Relaxed structures from a DFT study of AlCl2I adsorbed on Al-terminated γ-TiAl(110)

They can include metastable forms and reference structures, such as a clean host or a free molecule. Learned potentials proposed many of the starting structures, and made any amorphous part.

A slab (Al49Cl2ITi36), relaxed in rev-vdW-DF2 with the first 48 atoms held:
88
Lattice="12.1905 0 0 -4.0635 11.2331 0 0 0 25" pbc="T T F"
Al 0 1.404 6
Al 4.064 1.404 6
Al 8.127 1.404 6
Al 0 4.212 6
Al 4.064 4.212 6
Al 8.127 4.212 6
Al 0 7.021 6
Al 4.064 7.021 6
Al 8.127 7.021 6
Al 0 9.829 6
Al 4.064 9.829 6
Al 8.127 9.829 6
Ti 2.032 0 7.404
Ti 6.095 0 7.404
Ti 10.159 0 7.404
Ti 2.032 2.808 7.404
Ti 6.095 2.808 7.404
Ti 10.159 2.808 7.404
Ti -2.032 5.617 7.404
Ti 2.032 5.617 7.404
Ti 6.095 5.617 7.404
Ti -2.032 8.425 7.404
Ti 2.032 8.425 7.404
Ti 6.095 8.425 7.404
Al 0 1.404 8.808
Al 4.064 1.404 8.808
Al 8.127 1.404 8.808
Al 0 4.212 8.808
Al 4.064 4.212 8.808
Al 8.127 4.212 8.808
Al 0 7.021 8.808
Al 4.064 7.021 8.808
Al 8.127 7.021 8.808
Al 0 9.829 8.808
Al 4.064 9.829 8.808
Al 8.127 9.829 8.808
Ti 2.032 0 10.212
Ti 6.095 0 10.212
Ti 10.159 0 10.212
Ti 2.032 2.808 10.212
Ti 6.095 2.808 10.212
Ti 10.159 2.808 10.212
Ti -2.032 5.617 10.212
Ti 2.032 5.617 10.212
Ti 6.095 5.617 10.212
Ti -2.032 8.425 10.212
Ti 2.032 8.425 10.212
Ti 6.095 8.425 10.212
Al 0.005 1.396 11.645
Al 4.053 1.397 11.636
Al 8.135 1.412 11.634
Al 0.001 4.217 11.627
Al 4.06 4.205 11.633
Al 8.131 4.211 11.637
Al 0 7.031 11.638
Al 4.062 7.019 11.631
Al 8.128 7.017 11.626
Al -0.006 9.834 11.649
Al 4.068 9.827 11.632
Al 8.132 9.833 11.645
Ti 6.131 0.001 13.042
Ti 10.149 0.005 13.048
Ti 2.028 2.799 13.036
Ti -2.028 5.632 13.039
Ti 2.038 5.612 13.035
Ti 6.082 5.605 13.036
Ti 6.097 8.418 13.046
Ti 6.092 2.799 13.052
Ti 10.185 2.812 13.065
Ti -2.021 8.441 13.07
Ti 2.035 8.434 13.054
Ti -2.065 11.219 13.146
Al 0 4.241 14.341
Al 8.111 6.99 14.33
Al 4.086 1.401 14.351
Al 8.14 1.411 14.378
Al 4.057 4.202 14.368
Al 8.131 4.21 14.355
Al 0.011 7.028 14.368
Al 4.063 7.018 14.361
Al 4.075 9.826 14.382
Al -0.051 1.442 14.486
Al 0.076 9.833 14.472
Al 8.007 9.784 14.48
Al -2.157 11.115 15.82
Cl 0.761 1.605 16.839
Cl 8.517 9.569 16.794
I -0.06 10.54 17.363

A slab (Al49Cl2ITi36), relaxed in rev-vdW-DF2 with the first 48 atoms held:
88
Lattice="12.1905 0 0 -4.0635 11.2331 0 0 0 25" pbc="T T F"
Al 0 1.404 6
Al 4.064 1.404 6
Al 8.127 1.404 6
Al 0 4.212 6
Al 4.064 4.212 6
Al 8.127 4.212 6
Al 0 7.021 6
Al 4.064 7.021 6
Al 8.127 7.021 6
Al 0 9.829 6
Al 4.064 9.829 6
Al 8.127 9.829 6
Ti 2.032 0 7.404
Ti 6.095 0 7.404
Ti 10.159 0 7.404
Ti 2.032 2.808 7.404
Ti 6.095 2.808 7.404
Ti 10.159 2.808 7.404
Ti -2.032 5.617 7.404
Ti 2.032 5.617 7.404
Ti 6.095 5.617 7.404
Ti -2.032 8.425 7.404
Ti 2.032 8.425 7.404
Ti 6.095 8.425 7.404
Al 0 1.404 8.808
Al 4.064 1.404 8.808
Al 8.127 1.404 8.808
Al 0 4.212 8.808
Al 4.064 4.212 8.808
Al 8.127 4.212 8.808
Al 0 7.021 8.808
Al 4.064 7.021 8.808
Al 8.127 7.021 8.808
Al 0 9.829 8.808
Al 4.064 9.829 8.808
Al 8.127 9.829 8.808
Ti 2.032 0 10.212
Ti 6.095 0 10.212
Ti 10.159 0 10.212
Ti 2.032 2.808 10.212
Ti 6.095 2.808 10.212
Ti 10.159 2.808 10.212
Ti -2.032 5.617 10.212
Ti 2.032 5.617 10.212
Ti 6.095 5.617 10.212
Ti -2.032 8.425 10.212
Ti 2.032 8.425 10.212
Ti 6.095 8.425 10.212
Al 0 1.405 11.636
Al 4.061 1.403 11.63
Al 8.129 1.405 11.629
Al 0.003 4.213 11.634
Al 4.06 4.216 11.632
Al 8.127 4.215 11.637
Al 8.127 7.012 11.636
Al 0.004 9.819 11.637
Al 4.059 9.819 11.637
Al 8.127 9.832 11.632
Al 0.009 7.028 11.651
Al 4.055 7.028 11.65
Ti 2.038 2.812 13.041
Ti 6.098 2.802 13.032
Ti 10.15 2.806 13.043
Ti -2.057 8.418 13.044
Ti 6.122 8.419 13.045
Ti 2.034 11.23 13.015
Ti -2.013 5.617 13.067
Ti 2.034 5.631 13.07
Ti 6.074 5.62 13.063
Ti -2.03 11.232 13.052
Ti 6.091 11.231 13.051
Ti 2.032 8.417 13.155
Al 0 1.403 14.358
Al 4.07 1.398 14.359
Al 8.12 1.403 14.363
Al 0 4.191 14.354
Al 4.069 4.192 14.356
Al 8.12 4.212 14.365
Al 8.126 7.01 14.389
Al -0.031 9.849 14.355
Al 4.095 9.847 14.354
Al 8.127 9.83 14.374
Al -0.079 7.003 14.517
Al 4.143 7.003 14.517
Al 2.032 8.366 15.876
Cl 0.298 7.095 16.858
Cl 3.767 7.1 16.859
I 2.005 10.422 17.463

A slab (Al49Cl2ITi36), relaxed in rev-vdW-DF2 with the first 48 atoms held:
88
Lattice="12.1905 0 0 -4.0635 11.2331 0 0 0 25" pbc="T T F"
Al 0 1.404 6
Al 4.064 1.404 6
Al 8.127 1.404 6
Al 0 4.212 6
Al 4.064 4.212 6
Al 8.127 4.212 6
Al 0 7.021 6
Al 4.064 7.021 6
Al 8.127 7.021 6
Al 0 9.829 6
Al 4.064 9.829 6
Al 8.127 9.829 6
Ti 2.032 0 7.404
Ti 6.095 0 7.404
Ti 10.159 0 7.404
Ti 2.032 2.808 7.404
Ti 6.095 2.808 7.404
Ti 10.159 2.808 7.404
Ti -2.032 5.617 7.404
Ti 2.032 5.617 7.404
Ti 6.095 5.617 7.404
Ti -2.032 8.425 7.404
Ti 2.032 8.425 7.404
Ti 6.095 8.425 7.404
Al 0 1.404 8.808
Al 4.064 1.404 8.808
Al 8.127 1.404 8.808
Al 0 4.212 8.808
Al 4.064 4.212 8.808
Al 8.127 4.212 8.808
Al 0 7.021 8.808
Al 4.064 7.021 8.808
Al 8.127 7.021 8.808
Al 0 9.829 8.808
Al 4.064 9.829 8.808
Al 8.127 9.829 8.808
Ti 2.032 0 10.212
Ti 6.095 0 10.212
Ti 10.159 0 10.212
Ti 2.032 2.808 10.212
Ti 6.095 2.808 10.212
Ti 10.159 2.808 10.212
Ti -2.032 5.617 10.212
Ti 2.032 5.617 10.212
Ti 6.095 5.617 10.212
Ti -2.032 8.425 10.212
Ti 2.032 8.425 10.212
Ti 6.095 8.425 10.212
Al -0.003 1.397 11.633
Al 4.067 1.403 11.636
Al 8.127 1.409 11.626
Al -0.002 4.211 11.632
Al 4.064 4.21 11.626
Al 8.127 4.222 11.636
Al 0.004 7.018 11.632
Al 4.069 7.025 11.645
Al 8.121 7.027 11.649
Al 0.008 9.837 11.634
Al 4.068 9.821 11.645
Al 8.117 9.822 11.636
Ti 2.019 2.798 13.037
Ti 6.099 2.824 13.038
Ti 10.165 2.804 13.035
Ti 2.033 5.61 13.046
Ti -1.995 8.427 13.043
Ti 2.021 8.43 13.048
Ti 6.091 11.223 13.037
Ti 6.12 0.004 13.063
Ti -2.03 5.626 13.053
Ti 6.107 5.633 13.069
Ti 6.062 8.412 13.148
Ti -2.034 11.225 13.052
Al 8.126 1.432 14.341
Al 4.048 4.184 14.33
Al -0.007 1.395 14.368
Al 4.068 1.403 14.354
Al -0.001 4.21 14.361
Al 8.138 4.22 14.365
Al 0.012 7.018 14.382
Al 0.014 9.836 14.378
Al 8.15 9.829 14.352
Al 3.946 6.977 14.477
Al 8.204 7.027 14.473
Al 4.009 9.869 14.486
Al 5.969 8.31 15.821
Cl 4.455 6.772 16.798
Cl 4.824 10.036 16.836
I 8.071 7.724 17.359

A slab (Al49Cl2ITi36), relaxed in rev-vdW-DF2 with the first 48 atoms held:
88
Lattice="12.1905 0 0 -4.0635 11.2331 0 0 0 25" pbc="T T F"
Al 0 1.404 6
Al 4.064 1.404 6
Al 8.127 1.404 6
Al 0 4.212 6
Al 4.064 4.212 6
Al 8.127 4.212 6
Al 0 7.021 6
Al 4.064 7.021 6
Al 8.127 7.021 6
Al 0 9.829 6
Al 4.064 9.829 6
Al 8.127 9.829 6
Ti 2.032 0 7.404
Ti 6.095 0 7.404
Ti 10.159 0 7.404
Ti 2.032 2.808 7.404
Ti 6.095 2.808 7.404
Ti 10.159 2.808 7.404
Ti -2.032 5.617 7.404
Ti 2.032 5.617 7.404
Ti 6.095 5.617 7.404
Ti -2.032 8.425 7.404
Ti 2.032 8.425 7.404
Ti 6.095 8.425 7.404
Al 0 1.404 8.808
Al 4.064 1.404 8.808
Al 8.127 1.404 8.808
Al 0 4.212 8.808
Al 4.064 4.212 8.808
Al 8.127 4.212 8.808
Al 0 7.021 8.808
Al 4.064 7.021 8.808
Al 8.127 7.021 8.808
Al 0 9.829 8.808
Al 4.064 9.829 8.808
Al 8.127 9.829 8.808
Ti 2.032 0 10.212
Ti 6.095 0 10.212
Ti 10.159 0 10.212
Ti 2.032 2.808 10.212
Ti 6.095 2.808 10.212
Ti 10.159 2.808 10.212
Ti -2.032 5.617 10.212
Ti 2.032 5.617 10.212
Ti 6.095 5.617 10.212
Ti -2.032 8.425 10.212
Ti 2.032 8.425 10.212
Ti 6.095 8.425 10.212
Al -0.006 1.396 11.628
Al 4.07 1.413 11.629
Al 8.125 1.402 11.634
Al -0.005 4.198 11.634
Al 4.067 4.219 11.636
Al 8.128 4.219 11.637
Al 0.001 7.011 11.62
Al 4.065 7.02 11.633
Al 8.132 7.029 11.647
Al 0.007 9.84 11.619
Al 4.058 9.824 11.638
Al 8.12 9.819 11.632
Ti 2.07 -0.001 13.017
Ti 2.026 2.806 13.041
Ti 6.1 2.831 13.046
Ti 10.158 2.791 13.044
Ti -2.018 5.613 13.044
Ti 2.006 5.612 13.036
Ti -1.971 8.418 13.033
Ti 1.989 8.431 13.025
Ti 6.049 11.206 13.048
Ti 6.099 0.006 13.054
Ti 6.111 5.637 13.066
Ti 6.082 8.421 13.098
Al 3.974 7.002 14.329
Al 0.003 1.432 14.424
Al 4.056 1.416 14.364
Al 8.128 1.413 14.368
Al -0.004 4.206 14.362
Al 4.048 4.222 14.361
Al 8.145 4.214 14.364
Al 0.001 7.015 14.371
Al 8.225 7.002 14.409
Al 0.003 9.841 14.376
Al 8.207 9.777 14.396
Al 3.955 9.838 14.48
Al 6.058 8.36 15.68
I -3.998 11.221 16.807
Cl 4.512 9.501 16.909
Cl 7.268 7.261 17.14

A slab (Al49Cl2ITi36), relaxed in rev-vdW-DF2 with the first 48 atoms held:
88
Lattice="12.1905 0 0 -4.0635 11.2331 0 0 0 25" pbc="T T F"
Al 0 1.404 6
Al 4.064 1.404 6
Al 8.127 1.404 6
Al 0 4.212 6
Al 4.064 4.212 6
Al 8.127 4.212 6
Al 0 7.021 6
Al 4.064 7.021 6
Al 8.127 7.021 6
Al 0 9.829 6
Al 4.064 9.829 6
Al 8.127 9.829 6
Ti 2.032 0 7.404
Ti 6.095 0 7.404
Ti 10.159 0 7.404
Ti 2.032 2.808 7.404
Ti 6.095 2.808 7.404
Ti 10.159 2.808 7.404
Ti -2.032 5.617 7.404
Ti 2.032 5.617 7.404
Ti 6.095 5.617 7.404
Ti -2.032 8.425 7.404
Ti 2.032 8.425 7.404
Ti 6.095 8.425 7.404
Al 0 1.404 8.808
Al 4.064 1.404 8.808
Al 8.127 1.404 8.808
Al 0 4.212 8.808
Al 4.064 4.212 8.808
Al 8.127 4.212 8.808
Al 0 7.021 8.808
Al 4.064 7.021 8.808
Al 8.127 7.021 8.808
Al 0 9.829 8.808
Al 4.064 9.829 8.808
Al 8.127 9.829 8.808
Ti 2.032 0 10.212
Ti 6.095 0 10.212
Ti 10.159 0 10.212
Ti 2.032 2.808 10.212
Ti 6.095 2.808 10.212
Ti 10.159 2.808 10.212
Ti -2.032 5.617 10.212
Ti 2.032 5.617 10.212
Ti 6.095 5.617 10.212
Ti -2.032 8.425 10.212
Ti 2.032 8.425 10.212
Ti 6.095 8.425 10.212
Al 0.004 1.404 11.626
Al 4.062 1.399 11.638
Al 8.126 1.403 11.634
Al 0.003 4.215 11.63
Al 4.065 4.212 11.637
Al 8.124 4.21 11.624
Al -0.006 7.029 11.634
Al 4.067 7.015 11.634
Al 8.131 7.032 11.643
Al 4.065 9.834 11.635
Al 8.133 9.823 11.647
Al -0.006 9.823 11.651
Ti 10.169 0.001 13.049
Ti 2.031 2.801 13.042
Ti 6.1 2.809 13.042
Ti 10.155 2.818 13.027
Ti -2.031 5.624 13.018
Ti 2.03 5.62 13.049
Ti 2.063 8.428 13.045
Ti 6.077 8.423 13.049
Ti 6.114 5.617 13.061
Ti -2.051 8.438 13.146
Ti -2.026 11.217 13.072
Ti 2.023 11.228 13.066
Al -0.013 1.433 14.338
Al 8.13 4.201 14.348
Al 0.023 7.011 14.337
Al 4.067 1.413 14.365
Al 8.136 1.404 14.361
Al -0.006 4.222 14.358
Al 4.066 4.213 14.358
Al 4.07 7.015 14.375
Al 8.092 6.994 14.435
Al 4.071 9.836 14.387
Al 0.08 9.832 14.505
Al 8.015 9.866 14.495
Al -2.106 8.565 15.831
Cl 8.475 10.013 16.813
Cl -0.296 9.496 16.916
I 9.268 6.505 17.296
